Relaxed structures from a DFT study of the Si adatom on Si-terminated B20 RhSi(111)

They can include metastable forms and reference structures, such as a clean host or a free molecule. Learned potentials proposed many of the starting structures, and made any amorphous part.

A slab (Rh45Si46), relaxed in r2SCAN with the first 42 atoms held:
91
Lattice="9.9338 5.7353 0 -9.9338 5.7353 0 0 0 24" pbc="T T F"
Rh -0.645 2.284 6.5
Rh -4.967 4.035 6.5
Rh 1.656 4.035 6.5
Rh -7.633 5.152 6.5
Rh -1.011 5.152 6.5
Rh 5.612 5.152 6.5
Rh -3.956 8.02 6.5
Rh 2.666 8.02 6.5
Rh -1.656 9.77 6.5
Si 1.656 1.659 7.34
Si -2.702 3.472 7.34
Si 3.921 3.472 7.34
Si -5.576 6.339 7.34
Si 1.046 6.339 7.34
Si 7.669 6.339 7.34
Si -1.656 7.395 7.34
Si 4.967 7.395 7.34
Si 0.609 9.207 7.34
Rh 0 0 8.15
Rh -3.311 5.735 8.15
Rh 3.311 5.735 8.15
Si -6.623 3.824 8.335
Si 0 3.824 8.335
Si 6.623 3.824 8.335
Rh -1.656 2.123 9.204
Rh -4.322 3.24 9.204
Rh 2.301 3.24 9.204
Rh -7.268 6.108 9.204
Rh -0.645 6.108 9.204
Rh 5.978 6.108 9.204
Rh -4.967 7.858 9.204
Rh 1.656 7.858 9.204
Rh -1.011 8.975 9.204
Si 0.609 1.56 10.043
Si -2.265 4.428 10.043
Si 4.358 4.428 10.043
Si -4.967 5.483 10.043
Si 1.656 5.483 10.043
Si 8.278 5.483 10.043
Si -2.702 7.295 10.043
Si 3.921 7.295 10.043
Si 1.046 10.163 10.043
Rh -6.623 3.824 10.86
Rh 0 3.824 10.858
Rh 6.623 3.824 10.858
Si -3.314 1.914 10.998
Si -6.623 7.643 10.998
Si 0.004 7.649 10.998
Rh -0.979 1.334 11.902
Rh -3.975 4.227 11.9
Rh 2.645 4.22 11.902
Rh -8.296 5.915 11.9
Rh -1.666 5.916 11.902
Rh 4.949 5.906 11.922
Rh -4.278 7.069 11.922
Rh 2.337 7.064 11.9
Rh -0.672 9.967 11.922
Si 4.967 3.573 12.746
Si 7.233 5.383 12.746
Si -2.267 8.251 12.746
Si 1.034 2.526 12.761
Si -1.64 3.577 12.761
Si -6.022 5.361 12.766
Si 0.606 5.367 12.761
Si 4.342 8.27 12.766
Si 1.679 9.311 12.766
Rh -6.62 7.646 13.389
Rh 6.62 7.645 13.389
Rh 0 7.65 13.389
Si -3.31 5.742 13.818
Si 3.316 5.731 13.818
Si 9.927 5.733 13.818
Rh -0.73 2.204 14.61
Rh -4.826 4 14.613
Rh 1.767 4.001 14.61
Rh -7.673 5.291 14.613
Rh -1.038 5.265 14.61
Rh 2.566 7.915 14.613
Rh 5.647 5.244 14.665
Rh -4.053 8.004 14.666
Rh -1.593 9.694 14.666
Si 1.478 1.65 15.289
Si -2.622 3.63 15.289
Si 3.946 3.631 15.317
Si -5.476 6.192 15.252
Si 1.143 6.191 15.289
Si 7.794 6.238 15.317
Si -1.806 7.337 15.317
Si 4.789 7.382 15.252
Si 0.687 9.368 15.252
Si 6.623 3.824 16.503

A slab (Rh45Si46), relaxed in r2SCAN with the first 42 atoms held:
91
Lattice="9.9338 5.7353 0 -9.9338 5.7353 0 0 0 24" pbc="T T F"
Rh -0.645 2.284 6.5
Rh -4.967 4.035 6.5
Rh 1.656 4.035 6.5
Rh -7.633 5.152 6.5
Rh -1.011 5.152 6.5
Rh 5.612 5.152 6.5
Rh -3.956 8.02 6.5
Rh 2.666 8.02 6.5
Rh -1.656 9.77 6.5
Si 1.656 1.659 7.34
Si -2.702 3.472 7.34
Si 3.921 3.472 7.34
Si -5.576 6.339 7.34
Si 1.046 6.339 7.34
Si 7.669 6.339 7.34
Si -1.656 7.395 7.34
Si 4.967 7.395 7.34
Si 0.609 9.207 7.34
Rh 0 0 8.15
Rh -3.311 5.735 8.15
Rh 3.311 5.735 8.15
Si -6.623 3.824 8.335
Si 0 3.824 8.335
Si 6.623 3.824 8.335
Rh -1.656 2.123 9.204
Rh -4.322 3.24 9.204
Rh 2.301 3.24 9.204
Rh -7.268 6.108 9.204
Rh -0.645 6.108 9.204
Rh 5.978 6.108 9.204
Rh -4.967 7.858 9.204
Rh 1.656 7.858 9.204
Rh -1.011 8.975 9.204
Si 0.609 1.56 10.043
Si -2.265 4.428 10.043
Si 4.358 4.428 10.043
Si -4.967 5.483 10.043
Si 1.656 5.483 10.043
Si 8.278 5.483 10.043
Si -2.702 7.295 10.043
Si 3.921 7.295 10.043
Si 1.046 10.163 10.043
Rh -0.013 3.819 10.86
Rh 6.625 3.837 10.86
Rh 3.322 9.55 10.86
Si -3.311 1.912 10.988
Si 3.311 1.912 10.995
Si 0 7.647 11.063
Rh -0.98 1.31 11.898
Rh -3.956 4.231 11.898
Rh 2.639 4.236 11.91
Rh -8.299 5.902 11.91
Rh 4.936 5.929 11.898
Rh -1.638 5.978 11.891
Rh -4.273 7.068 11.91
Rh 2.265 7.063 11.891
Rh -0.627 9.9 11.891
Si -1.644 3.578 12.74
Si 7.233 5.37 12.74
Si 4.346 8.257 12.74
Si 1.028 2.535 12.76
Si 4.993 3.578 12.76
Si -6.02 5.358 12.76
Si 0.6 5.383 12.77
Si -2.26 8.26 12.77
Si 1.661 9.298 12.77
Rh -3.311 1.912 13.37
Rh 3.311 1.912 13.368
Rh 0 7.647 13.669
Si -0.026 0.021 13.821
Si -3.316 5.702 13.821
Si 3.343 5.747 13.821
Rh -0.74 2.218 14.598
Rh -4.862 3.985 14.598
Rh 1.804 3.977 14.621
Rh -1.059 5.175 14.567
Rh -7.658 5.309 14.621
Rh 5.603 5.268 14.598
Rh -4.08 7.92 14.621
Rh 2.67 7.965 14.567
Rh -1.611 9.8 14.567
Si 1.47 1.66 15.281
Si -2.661 3.59 15.297
Si 4.014 3.632 15.281
Si 1.28 6.134 15.304
Si -5.484 6.178 15.281
Si 7.751 6.244 15.297
Si -1.95 7.295 15.304
Si 4.844 7.371 15.297
Si 0.67 9.512 15.304
Si 0 7.647 16.595

A slab (Rh45Si46), relaxed in r2SCAN with the first 42 atoms held:
91
Lattice="9.9338 5.7353 0 -9.9338 5.7353 0 0 0 24" pbc="T T F"
Rh -0.645 2.284 6.5
Rh -4.967 4.035 6.5
Rh 1.656 4.035 6.5
Rh -7.633 5.152 6.5
Rh -1.011 5.152 6.5
Rh 5.612 5.152 6.5
Rh -3.956 8.02 6.5
Rh 2.666 8.02 6.5
Rh -1.656 9.77 6.5
Si 1.656 1.659 7.34
Si -2.702 3.472 7.34
Si 3.921 3.472 7.34
Si -5.576 6.339 7.34
Si 1.046 6.339 7.34
Si 7.669 6.339 7.34
Si -1.656 7.395 7.34
Si 4.967 7.395 7.34
Si 0.609 9.207 7.34
Rh 0 0 8.15
Rh -3.311 5.735 8.15
Rh 3.311 5.735 8.15
Si -6.623 3.824 8.335
Si 0 3.824 8.335
Si 6.623 3.824 8.335
Rh -1.656 2.123 9.204
Rh -4.322 3.24 9.204
Rh 2.301 3.24 9.204
Rh -7.268 6.108 9.204
Rh -0.645 6.108 9.204
Rh 5.978 6.108 9.204
Rh -4.967 7.858 9.204
Rh 1.656 7.858 9.204
Rh -1.011 8.975 9.204
Si 0.609 1.56 10.043
Si -2.265 4.428 10.043
Si 4.358 4.428 10.043
Si -4.967 5.483 10.043
Si 1.656 5.483 10.043
Si 8.278 5.483 10.043
Si -2.702 7.295 10.043
Si 3.921 7.295 10.043
Si 1.046 10.163 10.043
Rh -3.31 9.554 10.848
Rh -6.622 3.831 10.854
Rh 0.002 3.82 10.856
Si 3.31 1.913 10.993
Si 0.001 7.649 11.003
Si 6.621 7.644 11.021
Rh -0.995 1.332 11.906
Rh -3.961 4.213 11.896
Rh 2.649 4.233 11.9
Rh -8.303 5.917 11.905
Rh -1.665 5.912 11.911
Rh 4.969 5.923 11.889
Rh -4.278 7.057 11.903
Rh 2.349 7.075 11.91
Rh -0.67 9.968 11.911
Si 1.043 2.53 12.746
Si 4.989 3.572 12.745
Si -6.018 5.368 12.745
Si -1.639 3.574 12.765
Si 0.612 5.373 12.761
Si 7.233 5.367 12.782
Si -2.275 8.277 12.772
Si 4.353 8.257 12.769
Si 1.685 9.313 12.778
Rh -3.309 1.911 13.447
Rh -6.613 7.649 13.373
Rh 0.011 7.654 13.391
Si 0.001 0.015 13.846
Si -3.31 5.737 13.826
Si 3.339 5.761 13.84
Rh -0.7 2.23 14.608
Rh -4.88 4.005 14.581
Rh 1.782 4 14.593
Rh 5.575 5.238 14.582
Rh -7.643 5.281 14.603
Rh -1.034 5.272 14.613
Rh -4.046 7.936 14.606
Rh 2.569 7.937 14.65
Rh -1.524 9.742 14.629
Si 1.512 1.655 15.285
Si -2.649 3.628 15.259
Si 3.987 3.599 15.267
Si -5.478 6.212 15.294
Si 1.152 6.189 15.28
Si -1.818 7.389 15.27
Si 0.694 9.378 15.291
Si 7.832 6.225 15.37
Si 4.762 7.438 15.43
Si 6.023 6.059 16.913
